Relaxed structures: Cmcm La3TaO7(110) on Fd-3m Ge(111)

1 cell of La3TaO7(110) on 4 of Ge(111), with [1-10] along [1-21]; the film is strained by +3.3% and +2.9% in the plane and −2.4% along its normal. The learned potential PET-MAD placed the film on the substrate, for up to three pairs of terminations. DFT then relaxed up to 6 Å on each side of the interface, with the rest of the substrate held and the rest of the film rigid, and the same atoms of each slab alone.

The interface (56 Ge, 4 H, 18 La, 42 O and 6 Ta atoms), relaxed in r2SCAN+rVV10:
126
Lattice="0 6.9296 0 -8.0016 0 0 0 0 57.6" pbc="T T F"
H -5.991 1.156 7.132
H -1.99 1.156 7.132
H -7.991 4.621 7.132
H -3.99 4.621 7.132
Ge -5.992 1.157 8.674
Ge -1.992 1.157 8.674
Ge -7.993 4.622 8.674
Ge -3.992 4.622 8.674
Ge -7.994 2.312 9.453
Ge -3.993 2.312 9.453
Ge -5.993 5.776 9.453
Ge -1.992 5.776 9.453
Ge -7.994 2.311 11.898
Ge -3.993 2.311 11.898
Ge -5.994 5.775 11.898
Ge -1.993 5.775 11.898
Ge -7.995 0.001 12.72
Ge -3.994 0.001 12.72
Ge -5.994 3.465 12.72
Ge -1.994 3.465 12.72
Ge -4.001 0 15.169
Ge 0 0 15.169
Ge -6.001 3.465 15.169
Ge -2 3.465 15.169
Ge -6.001 1.155 15.986
Ge -2 1.155 15.986
Ge -4.001 4.62 15.986
Ge 0 4.62 15.986
Ge -6.001 1.155 18.436
Ge -2 1.155 18.436
Ge -4.001 4.62 18.436
Ge 0 4.62 18.436
Ge -4.001 2.31 19.253
Ge 0 2.31 19.253
Ge -6.001 5.775 19.253
Ge -2 5.775 19.253
Ge -4.001 2.31 21.703
Ge 0 2.31 21.703
Ge -6.001 5.775 21.703
Ge -2 5.775 21.703
Ge -4.001 0 22.519
Ge 0 0 22.519
Ge -6.001 3.465 22.519
Ge -2 3.465 22.519
Ge -6.001 3.439 24.97
Ge -1.996 3.475 24.963
Ge -7.996 6.917 24.976
Ge -4.027 6.911 24.987
Ge -2.001 1.157 25.735
Ge -7.987 4.598 25.785
Ge -4.01 4.589 25.783
Ge -6.029 1.14 25.854
Ge -2.126 1.13 28.211
Ge -4.114 4.476 28.206
Ge -7.9 4.595 28.264
Ge -5.882 0.975 28.376
Ge -7.968 2.188 28.622
Ge -2.041 5.666 28.867
Ge -4.02 2.269 29.349
Ge -5.974 5.635 29.386
O -2.102 5.873 30.662
La -3.823 4.795 31.756
La -1.821 0.984 31.909
O -2.344 3.167 32.411
O -3.873 0.074 32.625
O -7.766 0.65 32.878
O -4.219 4.784 34.126
O -1.87 6.418 34.266
La -6.049 2.753 34.4
O -7.572 4.834 34.416
La -1.864 3.673 34.634
Ta -7.963 6.726 34.589
Ta -3.964 6.787 34.585
O -5.882 0.1 34.882
O -3.732 1.774 34.922
O -0.131 1.901 35.132
O -3.678 6.381 36.471
O -5.885 3.136 36.558
O -0.108 6.556 36.56
O -1.99 3.399 36.909
La -5.937 5.497 37.148
La -7.932 2.029 37.581
La -3.933 2.022 37.576
La -1.932 5.479 38.007
O -5.93 0.683 38.203
O -1.922 0.879 38.485
O -7.713 4.538 38.687
O -4.171 4.529 38.689
O -7.697 2.227 40.254
O -4.141 2.221 40.259
O -1.932 3.967 40.279
La -5.932 0.289 40.486
Ta -7.932 4.191 40.624
Ta -3.932 4.189 40.623
La -1.928 1.158 40.762
O -5.935 4.428 40.963
O -3.719 6.158 40.982
O -0.167 6.152 40.986
O -0.156 3.832 42.556
O -3.7 3.851 42.558
O -5.936 0.57 42.763
O -1.933 0.765 43.044
La -5.937 2.897 43.242
La -7.932 6.358 43.675
La -3.933 6.351 43.67
La -1.932 2.879 44.102
O -5.93 5.012 44.297
O -4.123 1.842 44.69
O -7.686 1.954 44.708
O -1.889 5.243 44.694
O -4.115 6.485 46.18
O -7.722 6.582 46.237
O -1.887 1.351 46.292
Ta -7.941 1.609 46.615
La -5.874 4.796 46.626
Ta -3.916 1.685 46.662
O -3.574 3.574 46.848
La -1.982 5.647 46.834
O -5.883 1.919 46.999
O -0.199 3.563 47.036
O -3.712 0.954 48.411
O -0.021 1.268 48.532
O -6.507 5.225 48.881
La -5.844 0.571 49.243
La -7.803 3.468 49.524
O -6.364 2.326 50.482

The strained slab of Cmcm La3TaO7(110) alone (18 La, 42 O and 6 Ta atoms), relaxed in r2SCAN+rVV10:
66
Lattice="0 6.9296 0 -8.0016 0 0 0 0 33.6" pbc="T T F"
O -2.376 6.069 6.907
La -3.831 4.931 7.881
La -1.859 0.901 8.172
O -2.503 3.17 8.493
O -4.02 0.172 8.868
O -7.726 0.56 9.026
O -4.197 4.819 10.354
O -1.892 6.456 10.416
La -6.02 2.757 10.598
O -7.588 4.823 10.571
La -1.899 3.639 10.765
Ta -7.949 6.716 10.763
Ta -3.971 6.788 10.802
O -5.898 0.098 11.117
O -3.737 1.8 11.148
O -0.135 1.897 11.261
O -5.904 3.149 12.743
O -3.692 6.433 12.701
O -0.129 6.559 12.732
O -1.987 3.428 13.046
La -5.945 5.511 13.327
La -7.939 2.043 13.76
La -3.941 2.036 13.755
La -1.94 5.494 14.186
O -5.938 0.698 14.382
O -1.93 0.894 14.664
O -4.179 4.544 14.867
O -7.721 4.552 14.866
O -7.704 2.242 16.433
O -4.149 2.235 16.438
O -1.94 3.982 16.458
La -5.94 0.304 16.664
Ta -7.94 4.205 16.802
Ta -3.939 4.204 16.802
La -1.936 1.173 16.941
O -5.942 4.442 17.141
O -3.727 6.172 17.16
O -0.175 6.167 17.165
O -0.163 3.847 18.735
O -3.707 3.865 18.737
O -5.944 0.584 18.942
O -1.941 0.779 19.223
La -5.945 2.911 19.421
La -3.941 6.365 19.849
La -7.939 6.373 19.854
La -1.94 2.894 20.28
O -5.938 5.027 20.476
O -4.131 1.857 20.869
O -7.694 1.969 20.887
O -1.897 5.258 20.873
O -4.122 6.5 22.359
O -7.73 6.597 22.416
O -1.894 1.365 22.471
Ta -7.949 1.623 22.794
Ta -3.924 1.699 22.841
La -5.881 4.811 22.805
O -3.581 3.588 23.027
La -1.989 5.662 23.013
O -5.891 1.933 23.177
O -0.206 3.577 23.215
O -3.719 0.969 24.59
O -0.028 1.282 24.711
O -6.515 5.239 25.06
La -5.852 0.585 25.422
La -7.811 3.483 25.702
O -6.372 2.34 26.661

The interface (56 Ge, 4 H, 18 La, 42 O and 6 Ta atoms), relaxed in r2SCAN+rVV10:
126
Lattice="0 6.9296 0 -8.0016 0 0 0 0 57.6" pbc="T T F"
H -5.991 1.156 6.807
H -1.99 1.156 6.807
H -7.991 4.621 6.807
H -3.99 4.621 6.807
Ge -5.992 1.157 8.349
Ge -1.992 1.157 8.349
Ge -7.993 4.622 8.349
Ge -3.992 4.622 8.349
Ge -7.994 2.312 9.128
Ge -3.993 2.312 9.128
Ge -5.993 5.776 9.128
Ge -1.992 5.776 9.128
Ge -7.994 2.311 11.573
Ge -3.993 2.311 11.573
Ge -5.994 5.775 11.573
Ge -1.993 5.775 11.573
Ge -7.995 0.001 12.395
Ge -3.994 0.001 12.395
Ge -5.994 3.465 12.395
Ge -1.994 3.465 12.395
Ge -4.001 0 14.844
Ge 0 0 14.844
Ge -6.001 3.465 14.844
Ge -2 3.465 14.844
Ge -6.001 1.155 15.661
Ge -2 1.155 15.661
Ge -4.001 4.62 15.661
Ge 0 4.62 15.661
Ge -6.001 1.155 18.111
Ge -2 1.155 18.111
Ge -4.001 4.62 18.111
Ge 0 4.62 18.111
Ge -4.001 2.31 18.927
Ge 0 2.31 18.927
Ge -6.001 5.775 18.927
Ge -2 5.775 18.927
Ge -4.001 2.31 21.377
Ge 0 2.31 21.377
Ge -6.001 5.775 21.377
Ge -2 5.775 21.377
Ge -4.001 0 22.194
Ge 0 0 22.194
Ge -6.001 3.465 22.194
Ge -2 3.465 22.194
Ge -7.989 6.916 24.634
Ge -3.991 0.013 24.651
Ge -1.982 3.442 24.657
Ge -5.99 3.457 24.654
Ge -3.99 4.629 25.444
Ge -6.009 1.138 25.476
Ge -1.969 1.125 25.468
Ge -7.979 4.614 25.469
Ge -1.876 1.064 27.9
Ge -3.866 4.642 27.935
Ge -6.122 1.193 27.98
Ge -0.101 4.477 27.963
Ge -6.036 5.694 28.265
Ge -3.939 2.243 28.537
Ge -1.917 5.769 29.006
Ge -0.068 2.268 29.101
O -3.818 2.191 30.335
La -4.143 6.928 31.272
La -2.258 3.151 31.736
O -3.59 4.885 32.117
O -2.479 0.978 32.621
O -5.53 0.349 32.955
O -2.105 3.191 34.116
O -7.972 1.499 34.279
O -5.74 3.115 34.435
La -4.101 5.153 34.408
Ta -6.101 1.211 34.615
Ta -2.013 1.16 34.586
La -7.923 4.403 34.65
O -1.742 6.162 34.858
O -3.927 0.995 35.015
O -6.256 6.056 35.148
O -1.746 1.502 36.491
O -6.201 1.364 36.57
O -3.923 4.76 36.659
O -0.038 4.473 36.824
La -3.997 2.401 37.161
La -5.992 5.869 37.594
La -1.993 5.876 37.589
La -7.994 2.418 38.02
O -3.99 0.285 38.216
O -7.984 0.089 38.498
O -5.773 3.36 38.7
O -2.231 3.368 38.702
O -7.994 3.93 40.292
O -5.757 5.67 40.267
O -2.202 5.677 40.272
La -3.992 0.679 40.498
Ta -5.992 3.707 40.637
Ta -1.992 3.708 40.636
La -7.99 6.739 40.775
O -6.229 1.745 40.999
O -1.779 1.74 40.995
O -3.995 3.47 40.975
O -1.76 4.046 42.571
O -6.218 4.066 42.569
O -3.996 0.398 42.776
O -7.995 0.203 43.057
La -3.997 5.001 43.255
La -5.992 1.539 43.688
La -1.993 1.546 43.683
La -7.994 5.018 44.115
O -3.99 2.885 44.31
O -7.926 2.65 44.646
O -5.748 5.93 44.728
O -2.186 6.06 44.692
O -2.26 1.36 46.186
O -7.925 6.445 46.248
O -5.698 1.268 46.335
La -3.938 3.038 46.529
Ta -6.014 6.25 46.642
Ta -2.099 6.184 46.653
O -1.712 4.285 46.804
La -0.065 2.31 46.892
O -3.97 5.803 46.927
O -6.167 4.229 47.054
O -1.58 6.909 48.378
O -6.361 6.491 48.572
O -7.431 2.466 49.242
La -6.204 4.304 49.559
La -0.069 0.326 49.954
O -7.414 5.384 50.891

The strained slab of Cmcm La3TaO7(110) alone (18 La, 42 O and 6 Ta atoms), relaxed in r2SCAN+rVV10:
66
Lattice="0 6.9296 0 -8.0016 0 0 0 0 33.6" pbc="T T F"
O -3.333 2.112 6.51
La -3.994 0.215 7.463
La -2.14 3.17 7.901
O -3.367 5.018 8.201
O -2.305 1.002 8.85
O -5.51 0.567 9.05
O -2.111 3.25 10.371
O -7.906 1.64 10.491
O -5.646 3.204 10.614
La -3.983 5.199 10.555
Ta -1.935 1.238 10.802
Ta -6.024 1.297 10.782
La -7.86 4.476 10.835
O -1.651 6.225 11.079
O -3.859 1.038 11.178
O -6.177 6.145 11.254
O -6.119 1.435 12.746
O -1.682 1.546 12.714
O -3.86 4.845 12.808
O -7.947 4.554 13
La -3.922 2.479 13.33
La -5.917 5.947 13.763
La -1.918 5.955 13.758
La -7.919 2.497 14.189
O -3.915 0.363 14.384
O -7.909 0.168 14.667
O -5.698 3.438 14.869
O -2.156 3.447 14.87
O -5.682 5.749 16.436
O -2.127 5.755 16.441
O -7.919 4.009 16.461
La -3.917 0.757 16.667
Ta -5.917 3.785 16.805
Ta -1.917 3.787 16.805
La -7.915 6.818 16.944
O -3.92 3.548 17.144
O -6.154 1.824 17.168
O -1.704 1.818 17.163
O -6.143 4.144 18.738
O -1.685 4.125 18.74
O -3.921 0.477 18.945
O -7.92 0.282 19.226
La -3.922 5.08 19.424
La -5.917 1.618 19.857
La -1.918 1.625 19.852
La -7.919 5.097 20.283
O -3.915 2.964 20.479
O -7.851 2.729 20.815
O -5.673 6.009 20.897
O -2.111 6.138 20.86
O -2.185 1.439 22.355
O -7.85 6.523 22.417
O -5.623 1.347 22.504
La -3.863 3.117 22.698
Ta -5.938 6.329 22.811
Ta -2.024 6.263 22.822
O -1.636 4.363 22.973
La -7.992 2.389 23.061
O -3.895 5.882 23.096
O -6.092 4.308 23.223
O -1.504 0.058 24.547
O -6.286 6.569 24.741
O -7.356 2.545 25.411
La -6.129 4.382 25.728
La -7.996 0.405 26.123
O -7.338 5.463 27.06

The interface (56 Ge, 4 H, 18 La, 42 O and 6 Ta atoms), relaxed in r2SCAN+rVV10:
126
Lattice="0 6.9296 0 -8.0016 0 0 0 0 56" pbc="T T F"
H -5.991 1.156 6.879
H -1.99 1.156 6.879
H -7.991 4.621 6.879
H -3.99 4.621 6.879
Ge -5.992 1.157 8.42
Ge -1.992 1.157 8.42
Ge -7.993 4.622 8.42
Ge -3.992 4.622 8.42
Ge -7.994 2.312 9.2
Ge -3.993 2.312 9.2
Ge -5.993 5.776 9.2
Ge -1.992 5.776 9.2
Ge -7.994 2.311 11.645
Ge -3.993 2.311 11.645
Ge -5.994 5.775 11.645
Ge -1.993 5.775 11.645
Ge -7.995 0.001 12.467
Ge -3.994 0.001 12.467
Ge -5.994 3.465 12.467
Ge -1.994 3.465 12.467
Ge -4.001 0 14.916
Ge 0 0 14.916
Ge -6.001 3.465 14.916
Ge -2 3.465 14.916
Ge -6.001 1.155 15.732
Ge -2 1.155 15.732
Ge -4.001 4.62 15.732
Ge 0 4.62 15.732
Ge -6.001 1.155 18.182
Ge -2 1.155 18.182
Ge -4.001 4.62 18.182
Ge 0 4.62 18.182
Ge -4.001 2.31 18.999
Ge 0 2.31 18.999
Ge -6.001 5.775 18.999
Ge -2 5.775 18.999
Ge -4.001 2.31 21.449
Ge 0 2.31 21.449
Ge -6.001 5.775 21.449
Ge -2 5.775 21.449
Ge -4.001 0 22.266
Ge 0 0 22.266
Ge -6.001 3.465 22.266
Ge -2 3.465 22.266
Ge -3.99 0.02 24.729
Ge -6.031 3.48 24.709
Ge -1.966 3.462 24.714
Ge -0.016 6.904 24.732
Ge -3.993 4.592 25.437
Ge -6.013 1.167 25.489
Ge -1.996 1.168 25.573
Ge -0.002 4.617 25.619
Ge -3.911 4.802 27.895
Ge -6.055 1.16 27.956
Ge -1.962 1.113 28.076
Ge -8 4.763 28.09
Ge -3.998 2.4 28.312
Ge -0.021 2.419 28.898
Ge -5.924 5.805 28.897
Ge -1.99 5.809 29.111
O -7.904 2.231 30.666
La -4.074 4.544 31.364
La -6.225 0.904 31.461
O -4.554 2.406 31.916
O -5.842 5.646 32.353
O -2.34 5.247 32.54
O -6.538 0.912 33.801
La -0.29 2.929 34.048
O -1.809 0.889 34.187
La -4.111 2.07 34.291
Ta -6.197 5.847 34.301
Ta -2.282 5.946 34.328
O -4.165 6.446 34.309
O -0.142 5.58 34.439
O -5.958 3.92 34.557
O -2.391 3.831 34.755
O -0.129 2.573 36.219
O -6.031 6.155 36.21
O -2.309 6.017 36.303
O -4.242 2.284 36.555
La -0.197 0.199 36.817
La -6.195 3.674 37.245
La -2.192 3.667 37.25
La -4.194 0.216 37.676
O -0.19 5.012 37.872
O -4.184 4.816 38.154
O -6.433 1.166 38.358
O -1.973 1.157 38.356
O -4.194 1.728 39.948
O -6.403 3.474 39.928
O -1.957 3.468 39.923
La -0.192 5.406 40.154
Ta -6.193 1.506 40.292
Ta -2.192 1.505 40.293
La -4.19 4.537 40.431
O -0.195 1.267 40.632
O -5.981 6.467 40.651
O -2.429 6.473 40.656
O -5.962 1.844 42.227
O -2.417 1.863 42.225
O -0.196 5.125 42.432
O -4.195 4.931 42.713
La -0.197 2.799 42.911
La -6.195 6.274 43.339
La -2.192 6.267 43.344
La -4.194 2.816 43.771
O -0.19 0.683 43.966
O -4.136 0.419 44.295
O -2.002 3.798 44.385
O -6.333 4.027 44.354
O -4.142 4.363 46.112
O -5.839 2.041 46.178
O -1.836 5.978 46.155
La -0.14 1.078 46.263
Ta -6.098 3.929 46.344
Ta -2.15 4.054 46.303
O -6.603 6.018 46.401
O -0.146 3.644 46.47
La -4.282 0.097 46.636
O -2.455 2.09 46.634
O -6.14 4.113 48.233
O -2.031 4.212 48.319
La -0.015 5.364 48.427
O -0.555 0.644 48.576
O -3.969 0.691 48.762
La -2.376 1.955 49.07

The strained slab of Cmcm La3TaO7(110) alone (18 La, 42 O and 6 Ta atoms), relaxed in r2SCAN+rVV10:
66
Lattice="0 6.9296 0 -8.0016 0 0 0 0 30.72" pbc="T T F"
La -6.428 1.102 6.571
O -0.032 2.372 6.865
O -4.587 2.414 7.043
La -4.102 4.622 7.213
O -6.087 5.798 7.319
O -2.187 5.796 7.434
O -6.498 0.97 8.995
La -0.315 2.954 9.013
O -4.187 6.334 9.174
O -2.61 3.955 9.337
Ta -6.221 5.928 9.344
Ta -2.168 6.028 9.324
La -4.167 1.963 9.363
O -5.863 4.014 9.434
O -1.869 0.991 9.469
O -0.179 5.611 9.543
O -2.376 5.968 11.321
O -6.041 6.179 11.258
O -0.172 2.636 11.358
O -4.258 2.343 11.631
La -0.239 0.242 11.886
La -6.237 3.717 12.314
La -2.234 3.71 12.319
La -4.236 0.259 12.745
O -0.232 5.056 12.941
O -4.226 4.859 13.223
O -6.475 1.209 13.427
O -2.015 1.201 13.425
O -4.236 1.771 15.017
O -6.446 3.518 14.997
O -1.999 3.511 14.992
La -0.234 5.449 15.224
Ta -6.236 1.55 15.361
Ta -2.235 1.548 15.362
La -4.232 4.58 15.5
O -0.237 1.311 15.701
O -6.023 6.51 15.72
O -2.471 6.516 15.725
O -6.004 1.888 17.296
O -2.46 1.907 17.294
O -0.238 5.169 17.501
O -4.237 4.974 17.782
La -0.239 2.842 17.98
La -6.237 6.317 18.408
La -2.234 6.31 18.413
La -4.236 2.86 18.84
O -0.232 0.726 19.035
O -4.178 0.463 19.364
O -6.376 4.07 19.423
O -2.044 3.842 19.454
O -5.881 2.084 21.247
O -4.184 4.407 21.181
O -1.879 6.022 21.224
La -0.183 1.121 21.332
Ta -6.141 3.972 21.413
Ta -2.192 4.098 21.372
O -0.189 3.687 21.539
O -6.645 6.061 21.47
La -4.325 0.14 21.705
O -2.497 2.134 21.703
O -6.183 4.156 23.302
O -2.073 4.255 23.388
La -0.057 5.407 23.496
O -0.597 0.687 23.645
O -4.011 0.734 23.831
La -2.418 1.998 24.139
